Relaxed surfaces of Bi4Te3Se3 (R3m)

Miller indices refer to the conventional cell with roughly a = 4.3 Å, c = 62.0 Å. A slab's termination, or an adsorbate's site, needn't be the most stable one. Unless it was free, the lattice is the bulk crystal's, which may come from another functional.

A (0001) slab (4 Bi, 3 Se and 3 Te atoms), relaxed in r2SCAN+D4 with the first 4 atoms held:
10
Lattice="4.269 0 0 -2.1345 3.6971 0 0 0 31.9346" pbc="T T F"
Bi 0 0 12.472
Te 0 2.465 14.244
Te 2.135 1.232 17.426
Bi 0 0 19.201
Se 0 0 7.238
Bi 0 2.465 8.716
Se 2.135 1.232 10.605
Se 0 2.465 21.067
Bi 2.135 1.232 22.939
Te 0 0 24.705

A (11-20) slab (24 Bi, 18 Se and 18 Te atoms), relaxed in r2SCAN+D4:
60
Lattice="7.3942 0 0 2.4647 20.4592 0 0 0 25.1326" pbc="T T F"
Te 2.655 1.639 7.038
Te 7.509 11.639 6.969
Te 2.328 15.107 6.987
Bi 4.739 16.717 7.235
Se 7.42 18.597 7.231
Bi 0.264 0.004 7.254
Se 2.42 8.141 7.312
Bi 5.091 10.053 7.271
Se 4.813 4.822 7.394
Bi 7.071 6.257 7.448
Se 3.732 18.578 9.022
Se 6.068 8.245 9.125
Bi 1.35 10.058 9.087
Bi 8.485 16.768 9.056
Bi 6.372 20.429 9.083
Te 6.359 1.698 9.243
Bi 3.446 6.379 9.176
Te 3.785 11.825 9.201
Te 6.039 15.016 9.223
Se 1.031 4.86 9.332
Te 7.406 11.925 11.45
Te 2.552 1.777 11.502
Te 2.471 14.967 11.478
Se 7.441 18.58 11.521
Se 4.948 4.858 11.618
Se 2.443 8.293 11.556
Bi 4.934 10.219 11.646
Bi 0.102 0.048 11.651
Bi 7.334 6.359 11.697
Bi 4.933 16.692 11.656
Bi 3.637 6.359 13.436
Bi 3.799 0.048 13.482
Se 1.251 4.858 13.515
Bi 1.237 10.219 13.486
Bi 8.63 16.692 13.477
Te 6.249 1.777 13.631
Se 6.14 8.293 13.576
Se 3.744 18.58 13.612
Te 3.709 11.925 13.683
Te 6.168 14.967 13.655
Se 4.728 4.86 15.8
Te 2.662 1.698 15.889
Te 7.482 11.825 15.932
Te 2.342 15.016 15.909
Bi 7.143 6.379 15.957
Se 2.371 8.245 16.008
Bi 5.047 10.058 16.045
Bi 4.788 16.768 16.077
Se 7.429 18.578 16.111
Bi 2.675 20.429 16.05
Se 1.116 4.822 17.738
Bi 3.374 6.257 17.685
Se 6.117 8.141 17.821
Bi 3.961 0.004 17.879
Bi 1.394 10.053 17.862
Bi 8.436 16.717 17.898
Se 3.723 18.597 17.901
Te 6.353 1.639 18.094
Te 6.025 15.107 18.146
Te 3.811 11.639 18.164

A (1 0 -1 10) slab (16 Bi, 12 Se and 12 Te atoms), relaxed in r2SCAN+D4 with the first 20 atoms held:
40
Lattice="4.269 0 0 0 23.8841 0 0 0 24.5644" pbc="T T F"
Te 0 11.576 10.414
Se 2.135 23.546 10.397
Bi 2.135 13.732 10.554
Bi 0 1.573 10.685
Se 0 15.955 10.653
Bi 2.135 18.208 10.735
Se 2.135 3.809 10.776
Bi 0 6.06 10.859
Te 0 20.354 10.881
Te 2.135 8.214 11
Se 0 1.57 13.564
Te 2.135 13.483 13.581
Bi 0 15.639 13.721
Se 2.135 17.863 13.82
Bi 2.135 3.48 13.852
Se 0 5.717 13.943
Bi 0 20.115 13.902
Bi 2.135 7.968 14.026
Te 2.135 22.261 14.048
Te 0 10.122 14.167
Te 2.135 9.526 7.223
Bi 0 11.516 7.448
Se 0 21.643 7.451
Se 2.135 14.029 7.597
Bi 2.135 23.368 7.625
Se 0 1.953 7.739
Te 2.135 18.322 7.8
Te 0 6.224 7.93
Bi 0 16.049 7.861
Bi 2.135 3.948 7.989
Se 2.135 3.48 16.557
Bi 2.135 17.783 16.612
Bi 0 5.532 16.718
Te 0 15.489 16.653
Se 0 19.768 16.873
Se 2.135 7.526 16.969
Bi 2.135 22.308 17.027
Bi 0 10.124 17.145
Te 0 0.395 17.28
Te 2.135 12.095 17.409

A (10-17) slab (16 Bi, 12 Se and 12 Te atoms), relaxed in r2SCAN+D4 with the first 15 atoms held:
40
Lattice="4.269 0 0 -2.1345 22.2035 0 0 0 28.1106" pbc="T T F"
Se 0 6.56 11.604
Bi 2.135 8.776 12.007
Te 2.135 14.299 12.353
Te 0 10.888 12.454
Bi 0 16.413 12.799
Se 2.135 18.6 13.214
Bi 0 20.817 13.617
Se 2.135 3.946 14.043
Te 0 0.717 14.067
Bi 0 5.796 14.601
Se 2.135 7.997 15.01
Bi 0 10.213 15.413
Te 0 15.735 15.76
Te 2.135 12.324 15.86
Bi 2.135 17.849 16.206
Se 2.135 0.928 7.508
Bi 0 2.6 7.939
Se 2.135 5.068 8.325
Bi 0.001 7.051 8.874
Te 0 12.718 8.905
Te 2.135 9.309 9.111
Bi 2.135 14.658 9.406
Se 0 17.129 9.913
Bi 2.135 19.083 10.466
Se 0 2.396 10.724
Te 0.001 21.352 10.754
Bi 2.135 4.254 11.13
Se 0.001 20.108 16.795
Bi 0 0.217 17.17
Se -0.002 5.398 17.277
Te 2.135 2.329 17.472
Bi 2.134 7.41 17.744
Se -0.001 9.347 18.263
Bi 2.134 11.905 18.809
Te 2.135 17.368 19.114
Te -0.001 13.819 19.349
Bi 0 19.633 19.479
Se 2.135 21.649 19.982
Bi 2.135 1.991 20.423
Te 0.001 3.913 20.96
